Relaxed surfaces of Dy2Ir3Al (R-3m)

Miller indices refer to the conventional cell with roughly a = 5.6 Å, c = 12.0 Å. A slab's termination, or an adsorbate's site, needn't be the most stable one. Unless it was free, the lattice is the bulk crystal's, which may come from another functional.

A (01-12) slab (8 Al, 16 Dy and 24 Ir atoms), relaxed in r2SCAN:
48
Lattice="5.0939 0 0 0 11.133 0 0 0 30.3007" pbc="T T F"
Al 4.956 0 7.729
Ir 2.323 0 7.931
Dy 1.606 2.7 8.567
Dy 1.606 8.433 8.567
Ir 4.098 1.425 9.571
Ir 4.088 4.29 9.65
Ir 4.088 6.843 9.65
Ir 4.098 9.708 9.571
Dy 1.626 0 10.515
Dy 1.681 5.567 10.51
Ir 0.528 2.803 11.328
Ir 0.528 8.33 11.328
Al 3.035 2.802 11.402
Al 3.035 8.331 11.402
Dy 4.387 0 12.376
Dy 4.416 5.567 12.377
Ir 2.017 1.41 13.284
Ir 2.013 4.177 13.29
Ir 2.013 6.956 13.29
Ir 2.017 9.723 13.284
Dy 4.71 2.782 14.188
Dy 4.71 8.351 14.188
Al 0.988 0 15.133
Ir 3.534 0 15.144
Al 0.99 5.567 15.168
Ir 3.538 5.567 15.156
Dy 2.362 2.785 16.112
Dy 2.362 8.348 16.112
Ir 5.059 1.389 17.011
Ir 5.055 4.157 17.017
Ir 5.055 6.976 17.017
Ir 5.059 9.744 17.011
Dy 2.656 0 17.924
Dy 2.685 5.567 17.924
Al 4.037 2.764 18.898
Al 4.037 8.369 18.898
Ir 1.45 2.763 18.972
Ir 1.45 8.37 18.972
Dy 0.297 0 19.791
Dy 0.352 5.567 19.786
Ir 2.984 1.276 20.651
Ir 2.974 4.142 20.73
Ir 2.974 6.991 20.73
Ir 2.984 9.857 20.651
Dy 0.372 2.866 21.734
Dy 0.372 8.267 21.734
Ir 4.749 5.567 22.369
Al 2.116 5.567 22.572

A (01-12) slab (4 Al, 8 Dy and 12 Ir atoms), relaxed in r2SCAN with the first 9 atoms held:
24
Lattice="5.0939 0 0 0 5.5665 0 0 0 29.3487" pbc="T T F"
Dy 4.418 0 12.362
Ir 2.015 1.392 13.28
Ir 2.015 4.175 13.28
Dy 4.707 2.783 14.198
Al 0.989 0 15.15
Ir 3.536 0 15.15
Dy 2.365 2.783 16.102
Ir 5.057 1.392 17.02
Ir 5.057 4.175 17.02
Al 5.04 0 7.731
Ir 2.412 0 7.894
Dy 1.662 2.783 8.456
Ir 4.141 1.407 9.581
Ir 4.141 4.159 9.581
Dy 1.652 0 10.451
Ir 0.53 2.783 11.35
Al 3.037 2.783 11.408
Dy 2.662 0 17.915
Ir 1.46 2.783 18.901
Al 4.025 2.783 18.937
Dy 0.303 0 19.765
Ir 3.004 1.273 20.67
Ir 3.004 4.293 20.67
Dy 0.804 2.783 21.601

A (10-11) slab (8 Al, 16 Dy and 24 Ir atoms), relaxed in r2SCAN with the first 26 atoms held:
48
Lattice="5.0939 0 0 -0.989 9.3243 0 0 0 33.2029" pbc="T T F"
Dy 0.387 3.576 12.136
Dy 2.44 8.238 12.136
Ir 3.079 2.008 12.704
Ir 0.037 6.671 12.704
Dy 0.676 0.441 13.272
Dy 2.729 5.103 13.272
Ir 3.079 0.347 14.937
Ir 1.558 2.678 14.937
Al 4.105 2.678 14.937
Ir 0.037 5.009 14.937
Al 1.063 7.34 14.937
Ir 3.61 7.34 14.937
Dy 0.387 0.253 16.601
Dy 2.44 4.915 16.601
Ir 0.037 3.347 17.17
Ir 2.09 8.01 17.17
Dy 2.729 1.78 17.738
Dy -0.313 6.442 17.738
Ir 0.037 1.686 19.403
Al 1.063 4.017 19.403
Ir 3.61 4.017 19.403
Ir 2.09 6.348 19.403
Ir 0.569 8.679 19.403
Al 3.116 8.679 19.403
Dy 2.44 1.592 21.067
Dy -0.602 6.254 21.067
Dy 3.381 2.162 7.769
Ir 1.003 0.939 8.334
Ir 3.219 4.998 8.271
Dy 0.721 3.971 8.745
Dy 2.324 8.131 8.786
Al 4.145 6.037 10.423
Ir 4.536 1.244 10.459
Al 2.047 1.362 10.496
Ir -0.045 8.363 10.455
Ir 3.075 3.68 10.553
Ir 1.603 5.981 10.551
Ir 0.078 0.049 21.617
Ir 2.078 4.67 21.638
Dy -0.32 3.137 22.132
Dy 1.784 7.792 22.396
Ir 4.231 7.604 23.643
Ir 3.724 0.893 23.743
Ir 0.414 5.308 23.762
Al 1.149 0.656 23.937
Ir 2.133 2.99 23.883
Al 2.991 5.355 23.936
Dy 4.721 3.075 25.327

A (0001) slab (8 Al, 16 Dy and 24 Ir atoms), relaxed in r2SCAN:
48
Lattice="5.5665 0 0 0 9.6415 0 0 0 31.1485" pbc="T T F"
Al 0 9.606 7.789
Dy 2.783 1.532 8.197
Dy 0 6.293 8.32
Ir 0 1.718 9.528
Ir 1.459 8.752 9.571
Ir 4.107 8.752 9.571
Ir 1.471 3.997 9.676
Ir 4.096 3.997 9.676
Ir 2.783 6.368 9.69
Dy 2.783 1.592 11.189
Dy 0 6.424 11.264
Al 0 3.234 11.585
Al 2.783 8.004 11.623
Dy 0 0.007 11.911
Dy 2.783 4.807 12.14
Ir 1.392 2.41 13.576
Ir 4.174 2.41 13.576
Ir 0 4.808 13.616
Ir 1.414 7.235 13.64
Ir 4.153 7.235 13.64
Ir 2.783 9.624 13.595
Dy 0 9.628 15.012
Dy 2.783 4.839 15.137
Al 2.783 1.598 15.556
Al 0 6.436 15.592
Dy 0 3.195 16.011
Dy 2.783 8.048 16.136
Ir 1.37 0.8 17.508
Ir 4.197 0.8 17.508
Ir 2.783 3.227 17.533
Ir 1.391 5.625 17.573
Ir 4.175 5.625 17.573
Ir 0 8.052 17.553
Dy 0 3.228 19.008
Dy 2.783 8.028 19.238
Al 0 0.03 19.525
Al 2.783 4.8 19.563
Dy 2.783 1.611 19.885
Dy 0 6.442 19.96
Ir 0 1.667 21.458
Ir 1.312 4.038 21.473
Ir 4.254 4.038 21.473
Ir 2.783 6.316 21.621
Ir 1.324 8.924 21.577
Ir 4.243 8.924 21.577
Dy 2.783 1.742 22.828
Dy 0 6.502 22.952
Al 2.783 8.07 23.359

A (11-23) slab (10 Al, 20 Dy and 30 Ir atoms), relaxed in r2SCAN:
60
Lattice="9.3766 0 0 2.23 9.9408 0 0 0 26.7179" pbc="T T F"
Ir 3.22 5.461 8.072
Dy 8.931 8.596 8.44
Dy 7.869 3.921 8.492
Al 4.546 1.147 8.803
Al 5.515 6.167 8.791
Ir 9.159 1.089 8.934
Ir 4.944 3.685 8.927
Ir 10.251 5.985 8.875
Dy 3.014 8.035 8.973
Ir 6.102 8.723 8.985
Dy 1.798 3.024 9.081
Ir 6.697 1.599 9.933
Ir 7.683 6.561 9.952
Dy 2.012 0.213 10.843
Dy 3.135 5.229 10.843
Ir 9.339 4.672 11.018
Ir 10.434 9.628 10.992
Ir 4.14 2.219 11.055
Al 8.849 2.237 11.116
Ir 5.261 7.2 11.123
Al 9.946 7.183 11.057
Dy 6.288 4.202 11.351
Dy 7.402 9.204 11.365
Ir 1.693 2.783 12.184
Ir 2.788 7.766 12.203
Dy 6.456 1.365 13.107
Dy 7.568 6.332 13.103
Al 3.894 3.327 13.337
Ir 9.687 8.309 13.336
Ir 3.325 0.851 13.359
Ir 8.57 3.334 13.382
Ir 4.44 5.821 13.359
Al 4.985 8.315 13.381
Dy 0.194 0.336 13.611
Dy 1.312 5.311 13.615
Ir 6.092 3.876 14.515
Ir 7.187 8.86 14.534
Dy 1.478 2.438 15.353
Dy 2.592 7.44 15.367
Ir 3.619 4.443 15.595
Al 9.407 9.405 15.602
Ir 7.823 2.014 15.726
Al 8.31 4.46 15.661
Ir 8.918 6.97 15.7
Ir 4.74 9.423 15.662
Dy 4.637 1.489 15.875
Dy 5.745 6.413 15.875
Ir 9.329 0.102 16.785
Ir 1.197 5.081 16.766
Dy 7.082 8.619 17.637
Ir 2.777 2.92 17.733
Dy 5.865 3.608 17.745
Ir 6.867 0.613 17.784
Ir 8.005 5.657 17.843
Ir 3.936 7.957 17.791
Al 2.104 0.555 17.915
Al 3.364 5.475 17.927
Dy 10.387 7.721 18.226
Dy 9.326 3.046 18.278
Ir 5.659 6.182 18.646

A (20-25) slab (14 Al, 28 Dy and 42 Ir atoms), relaxed in r2SCAN:
84
Lattice="11.133 0 0 -2.7833 11.2708 0 0 0 27.1728" pbc="T T F"
Al 0.008 0.324 7.694
Dy -0.001 4.656 8.06
Dy 5.571 4.758 8.103
Ir 0.014 7.628 8.618
Ir 5.555 7.651 8.629
Ir 1.521 2.009 8.674
Ir 9.62 2.002 8.68
Ir 4.189 2.029 8.809
Ir 6.947 2.019 8.81
Dy 0.045 10.379 9.076
Dy 5.521 10.388 9.065
Dy 2.781 8.208 9.3
Dy 8.353 8.269 9.271
Al 2.804 3.961 9.455
Al 8.331 3.952 9.457
Ir 0.001 0.134 10.134
Ir 5.562 0.179 10.084
Ir -1.358 5.818 10.281
Ir 1.35 5.817 10.284
Ir 4.208 5.836 10.306
Ir 6.938 5.837 10.3
Dy 0.004 3.064 10.859
Dy 5.567 3.163 10.956
Al -0.004 7.853 11.053
Al 5.571 7.864 11.062
Dy 2.79 1.277 11.261
Dy 8.342 1.284 11.26
Ir -1.424 9.758 11.785
Ir 1.43 9.751 11.78
Ir 4.125 9.756 11.762
Ir 6.999 9.762 11.77
Ir 2.771 4.196 11.978
Ir 8.366 4.2 11.987
Dy 2.775 7.039 12.527
Dy 8.359 7.06 12.512
Al 0.007 0.468 12.686
Al 5.559 0.466 12.658
Dy -0.006 5.243 13.057
Dy 5.575 5.284 13.105
Ir 1.392 2.439 13.586
Ir 4.168 2.435 13.581
Ir 6.958 2.439 13.586
Ir 9.748 2.444 13.592
Ir 0 8.075 13.586
Ir 5.567 8.075 13.586
Dy 0.006 10.907 14.116
Dy 5.558 10.865 14.068
Al 2.776 4.411 14.486
Al 8.357 4.412 14.515
Dy 8.358 9.11 14.646
Dy 2.774 9.089 14.661
Ir 0.012 0.682 15.195
Ir 5.55 0.678 15.186
Ir -1.43 6.398 15.392
Ir 1.424 6.391 15.388
Ir 4.134 6.388 15.403
Ir 7.008 6.393 15.411
Dy -0.007 3.602 15.911
Dy 5.574 3.594 15.913
Al 0.004 8.296 16.12
Al 5.562 8.285 16.11
Dy 8.35 1.715 16.217
Dy 2.78 1.814 16.314
Ir -1.35 10.332 16.889
Ir 1.358 10.331 16.892
Ir 4.195 10.312 16.872
Ir 6.925 10.313 16.867
Ir 2.782 4.745 17.039
Ir 8.354 4.7 17.089
Al -0.021 0.918 17.718
Al 5.585 0.926 17.716
Dy 2.78 7.88 17.902
Dy 8.352 7.941 17.873
Dy -0.045 5.77 18.097
Dy 5.612 5.762 18.107
Ir 9.727 2.849 18.363
Ir 6.969 2.859 18.363
Ir 1.263 2.869 18.498
Ir 4.296 2.876 18.493
Ir 5.578 8.499 18.544
Ir -0.014 8.521 18.554
Dy 8.345 0.121 19.07
Dy 2.784 0.223 19.113
Al 2.776 4.554 19.479

A (01-15) slab (10 Al, 20 Dy and 30 Ir atoms), relaxed in r2SCAN:
60
Lattice="9.3766 0 0 -3.3046 10.6313 0 0 0 25.979" pbc="T T F"
Ir 1.593 3.42 8.02
Dy 6.453 1.994 8.421
Dy 4.675 7.262 8.467
Al 2.276 9.442 8.742
Dy 2.83 0.939 8.822
Al 3.803 4.097 8.757
Dy 1.168 6.147 8.815
Ir -0.082 1.514 8.917
Ir -0.883 4.016 8.913
Ir -1.738 6.861 8.936
Ir -2.471 9.329 8.938
Ir 6.065 4.815 9.652
Ir 4.48 10.106 9.703
Ir 5.231 0.248 10.739
Dy 1.413 3.353 10.715
Dy -0.291 8.665 10.657
Ir 4.508 2.781 10.787
Ir 3.606 5.565 10.802
Ir 2.768 8.065 10.753
Al 0.598 0.193 10.896
Al -1.086 5.49 10.886
Dy 7.611 2.358 11.199
Dy 5.942 7.683 11.189
Ir 2.826 0.862 11.867
Ir 1.138 6.202 11.854
Dy 5.685 4.689 12.583
Dy 4.027 9.987 12.581
Ir 0.288 1.525 13.016
Al 5.012 1.55 12.986
Ir -0.517 4.211 12.989
Ir -1.322 6.897 12.963
Al 3.33 6.872 12.993
Ir -2.169 9.527 12.989
Dy 2.658 3.733 13.396
Dy 1.011 9.066 13.398
Ir 7.204 2.22 14.125
Ir 5.517 7.56 14.112
Dy 2.4 0.739 14.79
Dy 0.732 6.065 14.78
Al 0.052 2.932 15.093
Al -1.633 8.23 15.083
Ir 5.574 0.357 15.226
Ir 4.736 2.857 15.177
Ir 3.834 5.641 15.192
Ir 3.111 8.175 15.24
Dy 6.93 5.069 15.264
Dy 5.328 10.389 15.322
Ir 2.277 3.607 16.327
Ir 0.558 8.947 16.276
Ir 0.704 1.561 17.043
Ir -1.868 9.725 17.041
Ir -0.151 4.406 17.066
Ir -0.952 6.908 17.062
Dy 7.174 2.275 17.164
Al 4.539 4.325 17.222
Dy 5.512 7.484 17.157
Al 2.762 9.612 17.237
Dy 3.667 1.16 17.512
Dy 1.889 6.428 17.558
Ir 6.75 5.002 17.959
